Relaxed surfaces of NiRhAs (P4/nmm)

Miller indices refer to the conventional cell with roughly a = 3.5 Å, c = 6.2 Å. A slab's termination, or an adsorbate's site, needn't be the most stable one. Unless it was free, the lattice is the bulk crystal's, which may come from another functional.

A (111) slab with CO added as an adsorbate (As8CNi8ORh8), relaxed in RPBE with the first 13 atoms held:
26
Lattice="5.1467 0 0 2.5734 6.7265 0 0 0 22.6523" pbc="T T F"
As 2.573 6.678 5.973
Rh 2.573 0.532 6.379
Ni 3.886 4.788 6.523
Ni 6.407 4.788 6.523
Rh 5.147 2.179 6.958
As 2.573 2.877 6.955
As 5.147 5.712 8.319
Rh 2.573 6.342 8.568
Ni 3.838 3.757 8.866
Ni 6.455 3.757 8.866
Rh 2.573 1.223 9.268
As 5.147 1.847 9.469
As 2.573 4.714 10.683
Rh 5.147 5.341 10.863
Ni 1.264 2.785 11.298
Ni 3.881 2.785 11.298
Rh 5.145 0.21 11.698
As 2.572 0.854 11.805
As 5.145 3.683 13.17
Rh 2.569 4.386 13.198
Rh 5.142 6.019 13.713
Ni 1.321 1.79 13.769
Ni 3.818 1.79 13.768
As 2.57 6.575 14.249
C 2.571 2.213 15.129
O 2.57 2.495 16.273

A (111) slab with CO added as an adsorbate (As8CNi8ORh8), relaxed in RPBE with the first 13 atoms held:
26
Lattice="5.1467 0 0 2.5734 6.7265 0 0 0 22.6523" pbc="T T F"
As 2.573 6.678 5.973
Rh 2.573 0.532 6.379
Ni 3.886 4.788 6.523
Ni 6.407 4.788 6.523
Rh 5.147 2.179 6.958
As 2.573 2.877 6.955
As 5.147 5.712 8.319
Rh 2.573 6.342 8.568
Ni 3.838 3.757 8.866
Ni 6.455 3.757 8.866
Rh 2.573 1.223 9.268
As 5.147 1.847 9.469
As 2.573 4.714 10.683
Rh 5.147 5.345 10.869
Ni 1.268 2.796 11.287
Ni 3.876 2.794 11.285
Rh 5.145 0.18 11.716
As 2.571 0.864 11.813
As 5.143 3.727 13.129
Rh 2.571 4.351 13.328
Ni 1.311 1.833 13.742
Ni 3.829 1.831 13.74
Rh 5.141 6.053 13.715
As 2.57 6.624 14.276
C 2.568 2.654 14.946
O 2.574 2.931 16.1

A (111) slab with CO added as an adsorbate (As8CNi8ORh8), relaxed in RPBE with the first 13 atoms held:
26
Lattice="5.1467 0 0 2.5734 6.7265 0 0 0 22.6523" pbc="T T F"
As 2.573 6.678 5.973
Rh 2.573 0.532 6.379
Ni 3.886 4.788 6.523
Ni 6.407 4.788 6.523
Rh 5.147 2.179 6.958
As 2.573 2.877 6.955
As 5.147 5.712 8.319
Rh 2.573 6.342 8.568
Ni 3.838 3.757 8.866
Ni 6.455 3.757 8.866
Rh 2.573 1.223 9.268
As 5.147 1.847 9.469
As 2.573 4.714 10.683
Rh 5.147 5.306 11.146
Ni 1.271 2.79 11.268
Ni 3.876 2.79 11.268
Rh 5.147 0.208 11.604
As 2.573 0.872 11.834
As 5.146 3.669 13.202
Rh 2.573 4.386 13.182
Ni 1.322 1.782 13.628
Ni 3.824 1.782 13.628
Rh 5.146 5.952 14.078
As 2.573 6.636 14.107
C 5.146 5.833 15.939
O 5.146 5.738 17.094
